Relaxed structures from a DFT study of C on O's site in a stack of amorphous HfO2 between TiN(001) electrodes with 5.2 more O per nm²

They can include metastable forms and reference structures, such as a clean host or a free molecule. Learned potentials proposed many of the starting structures, and made any amorphous part.

A periodic cell (CHf53N65O117Ti65), relaxed in r2SCAN:
301
Lattice="10.79 0 0 0 10.79 0 0.7237 -0.3621 28.615" pbc="T T T"
Ti 10.106 3.11 0.043
N 2.121 10.197 -0.003
Ti 4.361 10.658 0.004
N 3.917 1.892 0.113
N 9.695 5.195 0.065
N 3.02 6.051 0.075
N 7.222 6.861 0.103
N 0.531 7.695 0.145
Ti 2.517 8.141 0.056
N 4.778 8.554 0.13
N 8.879 9.354 0.097
N 6.353 0.238 0.189
N 10.483 1.069 0.209
N 8.006 2.702 0.215
N 1.378 3.53 0.178
N 5.558 4.385 0.165
N 2.619 8.121 2.141
Ti 6.422 0.248 2.205
N 8.44 0.633 2.2
Ti 10.48 1.014 2.226
N 1.802 1.467 2.163
Ti 3.919 1.895 2.195
N 5.96 2.295 2.213
Ti 7.997 2.701 2.213
N 10.098 3.129 2.184
Ti 1.396 3.521 2.235
N 3.467 3.957 2.164
Ti 5.557 4.358 2.2
N 7.626 4.787 2.173
Ti 9.687 5.221 2.226
N 0.968 5.618 2.175
Ti 3.034 6.032 2.195
N 5.131 6.458 2.163
Ti 7.231 6.868 2.213
N 9.27 7.279 2.172
Ti 0.513 7.724 2.194
Ti 4.731 8.535 2.166
N 6.804 8.946 2.164
Ti 8.889 9.359 2.192
N 0.131 9.772 2.221
Ti 2.143 10.192 2.169
N 4.282 10.601 2.167
N 6.379 0.216 4.303
N 10.517 1.052 4.337
Ti 1.798 1.459 4.283
N 3.879 1.882 4.292
N 8.038 2.708 4.321
Ti 10.104 3.124 4.301
N 1.392 3.539 4.334
Ti 3.466 3.956 4.295
N 5.545 4.368 4.293
Ti 7.632 4.794 4.305
N 9.693 5.204 4.318
Ti 0.963 5.614 4.302
N 3.047 6.027 4.294
Ti 5.122 6.44 4.311
N 7.205 6.861 4.295
Ti 9.286 7.283 4.339
N 0.554 7.693 4.315
Ti 2.631 8.108 4.267
N 4.71 8.516 4.274
Ti 6.788 8.935 4.297
N 8.859 9.354 4.317
N 2.209 10.182 4.278
Ti 4.288 10.59 4.317
Ti 8.46 0.632 4.35
Ti 5.965 2.289 4.366
Ti 0.129 9.773 4.364
Ti 6.388 0.173 6.417
Ti 10.54 1.076 6.443
Ti 3.829 1.868 6.411
N 5.968 2.279 6.441
Ti 8.091 2.705 6.415
Ti 1.383 3.528 6.424
Ti 5.567 4.375 6.38
Ti 9.704 5.182 6.435
Ti 3.018 5.993 6.39
N 5.125 6.427 6.408
Ti 7.226 6.874 6.385
Ti 0.557 7.691 6.426
N 2.625 8.095 6.435
Ti 4.701 8.497 6.384
Ti 8.845 9.375 6.44
Ti 2.208 10.188 6.401
N 4.293 10.584 6.356
N 8.457 0.637 6.479
N 1.804 1.467 6.468
N 10.122 3.13 6.466
N 3.472 3.941 6.479
N 7.631 4.783 6.453
N 0.971 5.608 6.467
N 9.282 7.285 6.482
N 6.779 8.922 6.472
N 10.928 9.772 6.482
Ti 5.984 2.28 8.372
N 3.024 5.986 8.44
Ti 4.271 10.541 8.396
N 6.388 0.207 8.516
N 10.568 1.081 8.533
N 3.884 1.872 8.456
N 8.02 2.719 8.491
N 5.6 4.314 8.459
N 9.668 5.214 8.485
Ti 5.131 6.402 8.489
N 7.203 6.853 8.459
N 4.683 8.462 8.462
N 8.816 9.359 8.543
N 2.23 10.183 8.467
N 1.443 3.525 8.58
Ti 9.23 7.326 8.635
N 0.58 7.725 8.554
Ti 2.652 8.071 8.59
Ti 10.989 9.831 8.619
Ti 3.533 3.877 8.69
Ti 7.637 4.79 8.682
Ti 1.016 5.582 8.727
Ti 6.709 8.885 8.727
Ti 8.431 0.631 8.784
Ti 1.849 1.488 8.827
Ti 10.1 3.122 8.883
C 4.654 0.169 10.38
O 4.976 6.109 10.354
O 8.559 0.859 10.546
O 0.713 5.798 10.505
O 2.689 7.999 10.505
O 0.266 9.814 10.522
O 9.983 3.428 10.598
O 7.633 4.912 10.601
O 9.35 7.378 10.576
O 6.371 8.533 10.619
O 4.179 3.515 10.651
O 2.016 1.409 10.766
O 4.998 0.81 11.276
Hf 0.679 7.875 11.257
Hf 5.794 4.569 11.49
Hf 9.644 5.288 11.545
Hf 4.442 7.677 11.543
Hf 7.939 8.472 11.94
Hf 0.886 0.246 12.08
Hf 3.461 2.369 12.263
Hf 8.302 1.433 12.426
O 6.906 2.89 12.374
O 7.328 10.448 12.422
O 5.581 6.217 12.699
O 10.92 6.601 12.703
O 9.728 8.966 12.715
O 1.596 9.219 12.654
O 8.308 6.566 12.835
O 10.296 1.441 12.944
O 3.045 6.905 12.894
O 4.481 9.163 12.906
O 2.183 3.737 12.974
O 4.672 3.838 13.199
O 9.885 4.2 13.175
O 2.277 1.074 13.309
O 6.92 8.366 13.745
O 4.758 1.287 13.763
Hf 6.043 10.197 14.04
Hf 3.241 5.318 14.065
Hf 9.765 7.494 14.137
Hf 0.526 3.31 14.158
Hf 2.807 8.682 14.248
O 7.401 1.209 14.438
Hf 6.126 2.87 14.514
Hf 6.645 6.396 14.469
O 7.339 4.498 14.654
O 1.475 5.003 15.048
O 0.795 7.873 14.987
Hf 3.23 0.996 15.303
O 4.905 5.359 15.267
O 4.346 9.868 15.263
O 1.849 10.175 15.287
O 3.142 7.046 15.505
O 9.222 8.912 15.513
O 8.518 6.507 15.552
O 1.658 2.226 15.658
O 10.074 3.367 15.834
O 10.052 0.737 15.862
O 4.677 2.525 15.983
O 6.81 10.015 15.998
O 6.169 7.413 16.228
Hf 10.945 9.634 16.293
O 7.307 2.777 16.448
Hf 8.63 4.576 16.392
Hf 8.16 0.799 16.532
Hf 1.311 6.55 16.593
Hf 4.544 6.447 17.12
Hf 7.883 8.262 17.093
O 3.533 0.451 17.245
Hf 11.108 2.083 17.222
O 10.435 5.564 17.198
Hf 5.074 9.845 17.324
O 0.559 8.117 17.55
O 3.978 8.288 17.71
O 8.959 9.954 17.746
Hf 5.646 2.793 17.767
O 0.733 0.134 17.862
O 6.427 0.827 17.933
O 5.756 4.807 17.872
O 2.706 5.844 17.886
O 9.285 1.727 18.137
O 8.155 6.704 18.306
O 8.376 4.338 18.361
O 6.495 8.907 18.519
O 1.739 2.25 18.644
Hf 2.605 0.42 19.07
Hf 9.92 5.902 19.13
O 4.495 2.048 19.274
O 10.663 3.928 19.411
O 4.893 6.508 19.387
Hf 10.048 10.494 19.435
O 4.527 10.253 19.465
Hf 6.84 5.501 19.625
O 6.78 2.873 19.688
Hf 8.852 2.872 19.882
O 9.627 8.402 19.875
Hf 6.253 0.668 20.021
Hf 2.895 6.115 20.027
O 0.897 6.555 19.985
O 1.276 9.896 19.965
O 2.937 4.115 20.148
O 8.287 0.677 20.346
Hf 5.215 8.38 20.292
O 10.566 1.522 20.476
Hf 1.264 2.968 20.629
O 8.652 5.072 20.644
O 7.116 7.305 20.606
O 3.031 8.025 20.791
O 2.617 1.336 20.876
Hf 4.449 3.053 21.053
Hf 0.753 8.32 21.094
O 5.641 4.679 21.341
O 6.403 9.767 21.296
Hf 8.467 8.482 21.639
O 10.143 9.904 21.587
O 5.494 1.438 21.775
O 8.894 2.891 21.982
O 0.574 4.322 22.03
O 2.961 5.914 22.14
O 9.87 7.138 22.106
O 5.194 7.425 22.164
Hf 9.562 0.97 22.371
O 3.841 9.992 22.394
O 2.998 2.999 22.553
Hf 9.43 4.999 22.674
Hf 2.704 0.81 22.876
O 0.688 1.395 22.999
O 1.386 8.356 23.028
O 8.14 10.317 22.966
Hf 3.452 7.859 23.08
Hf 5.764 -0.181 23.204
Hf 5.866 5.615 23.185
O 7.727 6.012 23.2
Hf 1.998 4.731 23.476
O 4.206 1.152 24.221
O 6.421 3.777 24.24
O 10.895 5.735 24.181
O 6.794 1.125 24.412
O 9.292 3.889 24.413
O 3.944 4.509 24.39
O 6.594 9.172 24.44
O 9.433 1.184 24.529
O 1.853 -0.068 24.564
O 2.414 6.618 24.616
O 4.956 6.806 24.571
O 9.653 8.822 24.585
O 4.074 9.114 24.657
O 1.21 3.336 24.835
Hf 11.219 7.705 24.787
Hf 4.881 2.821 25.103
Hf 8.311 10.158 25.121
Hf 11.398 1.434 25.228
Hf 7.926 2.621 25.242
Hf 10.506 4.596 25.956
Hf 5.603 8.259 25.958
Hf 3.682 5.775 26.07
Hf 2.971 9.926 26.097
O 1.243 8.824 26.359
O 6.247 2.528 26.561
O 10.188 6.657 26.551
O 10.257 -0.195 26.713
O 2.28 1.036 26.728
O 8.085 0.977 26.735
O 4.04 3.766 26.746
O 8.499 4.186 26.726
O 1.704 5.23 26.737
O 7.528 8.803 26.713
O 10.651 2.657 26.796
O 5.708 6.23 26.772
O 3.609 7.803 26.787
O 4.969 10.144 26.77
Ti 11.381 9.541 28.047
Ti 9.156 0.377 28.205
Ti 6.744 1.892 28.225
Ti 10.028 6.866 28.364
Ti 8.314 4.417 28.522
Ti 7.553 8.591 28.548
Ti 2.472 1.133 28.579
Ti 4.194 3.569 28.594
Ti 1.693 5.219 28.578
Ti 5.91 6.094 28.569

A periodic cell (CHf53N65O117Ti65), relaxed in r2SCAN:
301
Lattice="10.79 0 0 0 10.79 0 0.7237 -0.3621 28.615" pbc="T T T"
Ti 3.49 3.939 -0.002
N 2.135 10.213 0.018
Ti 4.369 10.672 0.021
N 3.922 1.905 0.126
Ti 10.12 3.125 0.069
N 9.713 5.204 0.07
N 3.033 6.065 0.083
N 7.244 6.873 0.114
Ti 2.555 8.154 0.071
N 4.786 8.563 0.14
N 8.896 9.374 0.103
N 6.373 0.255 0.195
N 10.505 1.082 0.228
N 8.021 2.716 0.223
N 1.397 3.54 0.203
N 5.574 4.396 0.178
N 0.554 7.696 0.165
Ti 6.442 0.266 2.215
N 8.463 0.649 2.215
N 1.82 1.484 2.206
Ti 3.936 1.911 2.234
N 5.978 2.309 2.193
Ti 8.017 2.711 2.225
N 10.119 3.141 2.215
Ti 1.422 3.528 2.235
N 3.486 3.973 2.183
Ti 5.576 4.367 2.21
N 7.645 4.8 2.192
N 0.987 5.627 2.202
Ti 3.051 6.034 2.214
N 5.15 6.467 2.171
Ti 7.25 6.875 2.216
N 9.29 7.292 2.178
Ti 0.528 7.743 2.197
N 2.638 8.136 2.157
Ti 4.753 8.557 2.197
N 6.826 8.96 2.171
Ti 8.909 9.372 2.21
N 0.149 9.789 2.244
Ti 2.16 10.212 2.196
N 4.304 10.614 2.177
Ti 10.497 1.035 2.25
Ti 9.713 5.234 2.251
N 6.397 0.236 4.336
Ti 5.99 2.297 4.32
Ti 10.132 3.141 4.339
Ti 3.492 3.96 4.326
N 5.566 4.376 4.325
Ti 7.641 4.776 4.336
N 9.709 5.214 4.336
Ti 0.984 5.619 4.345
N 3.074 6.047 4.293
Ti 5.16 6.469 4.32
N 7.228 6.871 4.301
Ti 9.288 7.287 4.348
N 0.572 7.711 4.321
Ti 2.658 8.137 4.286
N 4.731 8.539 4.274
Ti 6.804 8.958 4.301
N 8.879 9.373 4.33
N 2.23 10.203 4.302
Ti 4.317 10.614 4.31
Ti 8.46 0.667 4.365
N 10.533 1.068 4.358
Ti 1.819 1.482 4.353
N 3.91 1.892 4.357
N 8.054 2.723 4.357
N 1.417 3.558 4.367
Ti 0.152 9.798 4.388
Ti 4.759 8.509 6.327
Ti 10.517 1.079 6.447
Ti 3.975 1.909 6.437
N 5.987 2.296 6.408
Ti 9.713 5.205 6.43
N 0.994 5.639 6.445
Ti 3.058 6.037 6.366
N 5.162 6.444 6.411
Ti 7.255 6.871 6.394
Ti 0.564 7.713 6.434
N 2.651 8.124 6.43
N 6.806 8.93 6.448
Ti 8.853 9.377 6.44
Ti 2.217 10.214 6.414
N 4.324 10.606 6.43
Ti 6.419 0.265 6.496
N 8.463 0.654 6.515
N 1.837 1.479 6.526
Ti 7.997 2.705 6.509
N 10.148 3.152 6.506
Ti 1.459 3.553 6.541
N 3.515 3.963 6.501
Ti 5.58 4.324 6.455
N 7.641 4.789 6.484
N 9.298 7.296 6.492
N 10.941 9.789 6.497
N 3.077 6.056 8.419
Ti 4.355 10.464 8.425
N 6.421 0.044 8.481
N 10.551 1.09 8.545
N 8.185 2.783 8.479
N 9.7 5.241 8.529
Ti 1.029 5.677 8.535
Ti 5.164 6.502 8.471
N 7.234 6.849 8.46
N 4.716 8.511 8.469
N 2.252 10.199 8.496
N 3.936 1.946 8.616
N 1.463 3.573 8.647
Ti 3.637 4.099 8.628
N 5.596 4.423 8.573
Ti 9.244 7.293 8.618
N 0.596 7.737 8.611
Ti 2.674 8.113 8.555
N 8.824 9.371 8.573
Ti 10.953 9.797 8.604
Ti 1.74 1.407 8.653
Ti 10.078 3.164 8.686
Ti 7.581 4.755 8.656
Ti 6.775 8.899 8.745
Ti 8.391 0.679 8.783
C 4.439 1.277 9.635
O 5.002 6.186 10.338
O 2.735 8.033 10.502
O 11.052 9.815 10.536
O 8.564 0.95 10.559
O 10.344 3.487 10.614
Ti 1.445 3.823 10.628
O 3.535 3.896 10.625
O 7.615 4.867 10.64
O 0.89 5.683 10.554
O 9.393 7.364 10.587
O 6.368 8.541 10.627
O 1.833 1.596 10.803
O 4.864 1.698 10.775
Hf 0.744 7.884 11.222
Hf 5.692 4.525 11.318
Hf 9.561 5.348 11.525
Hf 4.459 7.697 11.547
Hf 7.933 8.508 11.926
Hf 0.792 0.248 12.089
Hf 3.476 2.223 12.224
Hf 8.22 1.453 12.427
O 6.854 2.931 12.418
O 7.268 10.47 12.399
O 1.558 9.219 12.648
O 1.952 3.691 12.688
O 5.553 6.083 12.657
O 10.889 6.625 12.651
O 8.285 6.591 12.813
O 9.683 9.032 12.755
O 3.028 6.912 12.858
O 4.422 9.198 12.894
O 10.242 1.476 12.974
O 4.523 3.767 13.109
O 9.812 4.234 13.142
O 2.256 1.028 13.293
O 4.744 1.238 13.693
O 6.837 8.348 13.675
Hf 3.226 5.304 13.994
Hf 5.994 10.2 14.015
Hf 0.427 3.279 14.114
Hf 9.755 7.506 14.118
Hf 2.777 8.675 14.237
O 7.342 1.214 14.445
Hf 6.636 6.363 14.409
Hf 6.081 2.895 14.479
O 7.331 4.482 14.66
O 1.482 4.943 14.955
O 0.781 7.845 14.967
O 4.877 5.281 15.202
Hf 3.196 0.977 15.296
O 4.308 9.863 15.254
O 1.81 10.156 15.283
O 3.131 6.994 15.449
O 8.514 6.495 15.51
O 9.198 8.898 15.507
O 1.618 2.212 15.606
O 10.026 3.351 15.805
O 10.018 0.716 15.853
O 4.645 2.479 15.949
O 6.775 9.991 15.978
O 6.153 7.353 16.174
Hf 10.916 9.613 16.3
O 7.274 2.773 16.447
Hf 8.6 4.577 16.393
Hf 8.12 0.791 16.521
Hf 1.294 6.51 16.562
Hf 4.524 6.416 17.082
Hf 7.846 8.245 17.064
O 3.491 0.437 17.236
Hf 11.079 2.061 17.196
O 10.43 5.524 17.181
Hf 5.039 9.831 17.312
O 0.552 8.071 17.526
O 3.949 8.258 17.634
Hf 5.615 2.774 17.748
O 8.931 9.934 17.737
O 0.703 0.116 17.853
O 6.401 0.81 17.922
O 5.729 4.788 17.852
O 2.685 5.821 17.858
O 9.264 1.724 18.12
O 8.145 6.686 18.271
O 8.355 4.329 18.362
O 6.456 8.869 18.483
O 1.702 2.237 18.627
Hf 2.577 0.413 19.07
Hf 9.904 5.893 19.122
O 4.471 2.029 19.265
O 10.64 3.927 19.419
O 4.869 6.504 19.363
O 4.502 10.229 19.445
Hf 10.018 10.484 19.431
Hf 6.818 5.489 19.617
O 6.753 2.865 19.671
Hf 8.831 2.864 19.878
O 9.606 8.392 19.868
Hf 6.226 0.661 20.017
Hf 2.877 6.108 20.018
O 0.88 6.551 19.977
O 1.252 9.885 19.956
O 2.916 4.106 20.134
O 8.262 0.673 20.328
Hf 5.2 8.365 20.297
O 10.544 1.514 20.469
Hf 1.242 2.964 20.628
O 8.633 5.073 20.638
O 7.098 7.296 20.586
O 3.022 8.019 20.781
O 2.595 1.331 20.872
Hf 4.431 3.05 21.044
Hf 0.736 8.313 21.099
O 5.625 4.676 21.332
O 6.388 9.761 21.285
Hf 8.448 8.474 21.634
O 10.119 9.898 21.577
O 5.475 1.432 21.768
O 8.881 2.887 21.976
O 0.563 4.317 22.033
O 2.948 5.911 22.13
O 9.855 7.137 22.101
O 5.182 7.418 22.163
Hf 9.555 0.968 22.374
O 3.828 9.992 22.394
O 2.989 3 22.543
Hf 9.423 4.999 22.678
Hf 2.697 0.815 22.879
O 0.68 1.385 22.994
O 1.377 8.353 23.028
O 8.129 10.317 22.962
Hf 3.443 7.862 23.086
Hf 5.754 -0.181 23.216
Hf 5.852 5.605 23.19
O 7.713 6.01 23.189
Hf 1.993 4.733 23.48
O 4.207 1.16 24.219
O 6.415 3.778 24.249
O 10.894 5.739 24.182
O 6.791 1.124 24.419
O 9.289 3.894 24.416
O 3.938 4.506 24.394
O 6.597 9.17 24.442
O 9.431 1.188 24.528
O 1.859 -0.057 24.576
O 2.416 6.624 24.617
O 4.959 6.806 24.576
O 9.663 8.836 24.596
O 4.084 9.123 24.656
O 1.206 3.334 24.832
Hf 11.219 7.707 24.813
Hf 4.881 2.821 25.123
Hf 8.306 10.163 25.125
Hf 11.394 1.431 25.246
Hf 7.926 2.623 25.253
Hf 10.515 4.598 25.966
Hf 5.611 8.263 25.97
Hf 3.689 5.78 26.078
Hf 2.984 9.933 26.106
O 1.256 8.833 26.371
O 6.253 2.529 26.575
O 10.204 6.664 26.558
O 10.287 -0.166 26.719
O 2.299 1.043 26.741
O 8.1 0.984 26.735
O 8.511 4.189 26.733
O 1.715 5.235 26.744
O 7.534 8.813 26.719
O 10.675 2.667 26.812
O 4.051 3.779 26.759
O 5.718 6.24 26.78
O 3.618 7.813 26.793
O 4.979 10.15 26.781
Ti 11.39 9.568 28.054
Ti 9.168 0.397 28.214
Ti 6.755 1.902 28.249
Ti 10.041 6.871 28.383
Ti 8.333 4.424 28.529
Ti 2.495 1.136 28.59
Ti 1.71 5.242 28.592
Ti 5.921 6.11 28.582
Ti 7.566 8.611 28.561

A periodic cell (Hf53N65O118Ti65), relaxed in r2SCAN:
301
Lattice="10.79 0 0 0 10.79 0 0.7237 -0.3621 28.615" pbc="T T T"
Ti 10.069 3.133 0.04
N 2.092 10.217 0.021
Ti 4.327 10.675 0.018
N 3.881 1.916 0.122
N 9.667 5.214 0.079
N 2.991 6.075 0.104
N 7.194 6.885 0.118
Ti 2.479 8.164 0.054
N 8.845 9.374 0.11
N 6.332 0.261 0.197
N 10.453 1.093 0.219
N 7.976 2.73 0.219
N 1.348 3.546 0.191
N 5.53 4.405 0.173
N 0.506 7.714 0.157
N 4.75 8.578 0.16
Ti 6.378 0.279 2.221
N 8.408 0.659 2.212
Ti 10.447 1.039 2.234
N 1.766 1.489 2.176
Ti 3.889 1.914 2.23
N 5.928 2.321 2.21
Ti 7.962 2.725 2.23
N 10.066 3.153 2.194
Ti 1.368 3.547 2.243
N 3.438 3.986 2.17
Ti 5.523 4.38 2.218
N 7.592 4.815 2.188
Ti 9.656 5.247 2.24
N 0.936 5.642 2.185
Ti 3.002 6.058 2.219
N 5.1 6.482 2.182
Ti 7.205 6.889 2.23
N 9.238 7.305 2.183
Ti 0.473 7.751 2.213
N 2.59 8.15 2.157
Ti 4.709 8.569 2.199
N 6.772 8.972 2.184
Ti 8.851 9.383 2.211
N 0.098 9.798 2.237
Ti 2.118 10.221 2.197
N 4.254 10.628 2.166
N 6.337 0.251 4.348
N 10.48 1.079 4.346
Ti 1.761 1.488 4.306
N 3.849 1.909 4.331
Ti 5.936 2.313 4.35
N 7.996 2.735 4.343
Ti 10.063 3.144 4.315
N 1.357 3.569 4.342
Ti 3.439 3.987 4.304
N 5.509 4.393 4.326
Ti 7.582 4.806 4.33
N 9.655 5.232 4.323
Ti 0.939 5.641 4.313
N 3.015 6.059 4.306
Ti 5.09 6.478 4.328
N 7.169 6.894 4.309
Ti 9.242 7.317 4.35
N 0.522 7.724 4.326
Ti 2.607 8.147 4.309
N 4.676 8.555 4.313
Ti 6.743 8.979 4.329
N 8.824 9.386 4.333
N 2.182 10.215 4.313
Ti 4.255 10.622 4.285
Ti 8.414 0.664 4.363
Ti 10.893 9.811 4.37
Ti 10.499 1.102 6.439
Ti 3.841 1.894 6.398
Ti 8.01 2.724 6.44
Ti 1.367 3.553 6.44
Ti 5.509 4.343 6.431
Ti 9.673 5.214 6.425
Ti 2.991 6.027 6.389
N 5.09 6.468 6.438
Ti 7.187 6.894 6.395
Ti 0.516 7.734 6.43
Ti 4.677 8.601 6.415
Ti 8.787 9.405 6.448
N 4.261 10.634 6.422
Ti 6.305 0.26 6.493
N 8.412 0.668 6.494
N 1.775 1.503 6.475
N 5.922 2.309 6.495
N 10.076 3.154 6.462
N 3.435 3.972 6.467
N 7.585 4.811 6.465
N 0.939 5.643 6.461
N 9.243 7.319 6.485
N 2.6 8.14 6.46
N 6.736 8.972 6.489
N 10.901 9.807 6.494
Ti 2.217 10.252 6.453
N 10.53 1.103 8.532
O 3.818 1.921 8.458
N 7.989 2.745 8.518
N 1.383 3.569 8.541
N 5.546 4.357 8.489
N 9.635 5.248 8.471
N 2.996 6.014 8.455
Ti 5.106 6.442 8.524
N 7.173 6.888 8.454
N 0.534 7.753 8.534
N 4.649 8.537 8.524
N 8.788 9.382 8.549
N 2.182 10.245 8.487
N 6.341 0.253 8.566
Ti 2.644 8.105 8.618
Ti 7.618 4.852 8.691
Ti 0.938 5.63 8.73
Ti 9.2 7.359 8.66
Ti 10.943 9.823 8.667
Ti 8.442 0.647 8.833
Ti 6.04 2.32 8.807
Ti 3.41 4.041 8.841
Ti 6.67 8.919 8.792
Ti 1.673 1.512 8.872
Ti 10.044 3.172 8.881
Ti 4.226 -0.114 9.062
O 5.021 6.136 10.352
O 0.669 5.796 10.497
O 2.644 7.96 10.489
O 0.271 9.794 10.527
O 8.636 0.825 10.563
O 5.767 2.458 10.564
O 9.947 3.427 10.586
O 3.697 3.793 10.6
O 7.629 4.931 10.575
O 9.332 7.378 10.564
O 6.41 8.529 10.6
N 4.112 0.243 10.73
O 1.761 1.515 10.709
Hf 5.766 4.423 11.331
Hf 0.657 7.848 11.303
Hf 9.623 5.243 11.613
Hf 4.388 7.631 11.588
Hf 3.754 1.962 11.934
Hf 7.954 8.447 11.943
Hf 0.969 0.202 12.103
O 7.362 10.398 12.407
Hf 8.418 1.359 12.488
O 7.272 2.945 12.564
O 5.509 6.133 12.711
O 10.9 6.56 12.721
O 9.76 8.92 12.689
O 1.616 9.133 12.654
O 8.31 6.496 12.826
O 2.991 6.826 12.851
O 10.41 1.369 12.99
O 2.355 3.531 13.02
O 4.834 3.66 13.018
O 4.552 8.998 13.01
O 2.497 0.904 13.191
O 9.981 4.155 13.18
O 4.959 1.152 13.601
O 7.02 8.307 13.762
Hf 3.349 5.156 13.911
Hf 6.098 10.139 14.034
Hf 0.686 3.304 14.124
Hf 9.754 7.47 14.155
Hf 2.832 8.621 14.259
Hf 6.263 2.813 14.417
Hf 6.638 6.326 14.425
O 7.505 1.105 14.467
O 7.385 4.488 14.717
O 1.597 4.964 14.997
O 0.805 7.821 14.977
Hf 3.317 0.959 15.199
O 4.907 5.246 15.228
O 4.383 9.871 15.264
O 1.881 10.136 15.259
O 3.201 7.034 15.504
O 9.259 8.907 15.515
O 1.709 2.13 15.592
O 8.55 6.491 15.56
O 10.157 3.338 15.829
O 10.094 0.68 15.867
O 4.755 2.418 15.875
O 6.836 9.953 16.013
O 6.183 7.341 16.194
Hf 11.005 9.584 16.295
O 7.373 2.726 16.444
Hf 8.699 4.537 16.372
Hf 8.199 0.745 16.532
Hf 1.37 6.498 16.547
Hf 11.152 2.027 17.146
Hf 4.565 6.401 17.079
Hf 7.891 8.232 17.052
O 3.544 0.448 17.21
O 10.482 5.543 17.182
Hf 5.08 9.833 17.311
O 0.631 8.062 17.541
Hf 5.667 2.758 17.688
O 4.026 8.251 17.723
O 5.767 4.766 17.849
O 8.985 9.91 17.76
O 0.782 0.091 17.855
O 6.45 0.799 17.913
O 2.733 5.813 17.885
O 9.348 1.692 18.14
O 8.409 4.334 18.344
O 8.178 6.702 18.305
O 6.511 8.879 18.502
O 1.74 2.251 18.619
Hf 2.641 0.438 19.042
Hf 9.953 5.918 19.1
O 4.518 2.05 19.233
O 10.678 3.951 19.429
O 4.927 6.478 19.38
O 4.549 10.254 19.449
Hf 10.081 10.504 19.418
O 6.809 2.856 19.65
Hf 6.87 5.485 19.592
Hf 8.878 2.868 19.856
O 9.682 8.38 19.871
Hf 6.281 0.672 19.987
Hf 2.922 6.119 20.006
O 0.923 6.551 20
O 1.315 9.917 19.98
O 2.949 4.121 20.156
Hf 5.253 8.369 20.243
O 8.312 0.677 20.338
O 10.589 1.525 20.48
Hf 1.268 2.982 20.594
O 8.675 5.082 20.631
O 7.142 7.299 20.595
O 3.061 8.025 20.783
O 2.654 1.364 20.865
Hf 4.467 3.048 21.022
Hf 0.782 8.331 21.072
O 5.665 4.665 21.33
O 6.425 9.767 21.266
Hf 8.49 8.48 21.607
O 10.156 9.912 21.571
O 5.524 1.443 21.751
O 8.908 2.895 21.968
O 0.594 4.315 22.036
O 2.991 5.92 22.141
O 9.879 7.15 22.134
O 5.221 7.431 22.156
Hf 9.576 0.975 22.355
O 3.872 10.002 22.41
O 3.063 2.999 22.583
Hf 9.438 5 22.651
Hf 2.726 0.829 22.865
O 0.701 1.413 22.999
O 1.402 8.375 23.019
O 8.148 10.315 22.957
Hf 3.473 7.867 23.061
Hf 5.805 -0.155 23.151
Hf 5.87 5.627 23.156
O 7.733 5.992 23.197
Hf 2.015 4.739 23.461
O 4.234 1.146 24.224
O 6.41 3.776 24.239
O 10.893 5.744 24.183
O 6.829 1.131 24.395
O 9.294 3.892 24.41
O 3.939 4.53 24.409
O 6.567 9.205 24.447
O 9.44 1.19 24.528
O 1.859 -0.036 24.566
O 2.41 6.622 24.613
O 4.963 6.812 24.571
O 9.648 8.838 24.602
Hf 11.219 7.722 24.745
O 4.021 9.087 24.681
O 1.219 3.36 24.846
Hf 4.862 2.836 25.092
Hf 8.301 10.177 25.111
Hf 11.398 1.466 25.206
Hf 7.916 2.633 25.231
Hf 10.496 4.616 25.944
Hf 5.578 8.277 25.943
Hf 3.667 5.788 26.066
Hf 2.948 9.94 26.097
O 1.221 8.84 26.355
O 6.225 2.531 26.556
O 10.168 6.67 26.562
O 10.227 -0.194 26.732
O 8.071 0.997 26.739
O 2.256 1.056 26.741
O 8.478 4.215 26.726
O 7.502 8.816 26.722
O 10.633 2.677 26.796
O 4.023 3.783 26.759
O 1.688 5.251 26.752
O 5.683 6.255 26.793
O 3.584 7.811 26.813
O 4.941 10.154 26.785
Ti 11.342 9.563 28.032
Ti 9.122 0.398 28.215
Ti 6.719 1.912 28.222
Ti 10 6.882 28.362
Ti 8.282 4.435 28.511
Ti 7.527 8.616 28.543
Ti 2.446 1.155 28.579
Ti 4.178 3.58 28.594
Ti 1.672 5.243 28.586
Ti 5.874 6.123 28.586
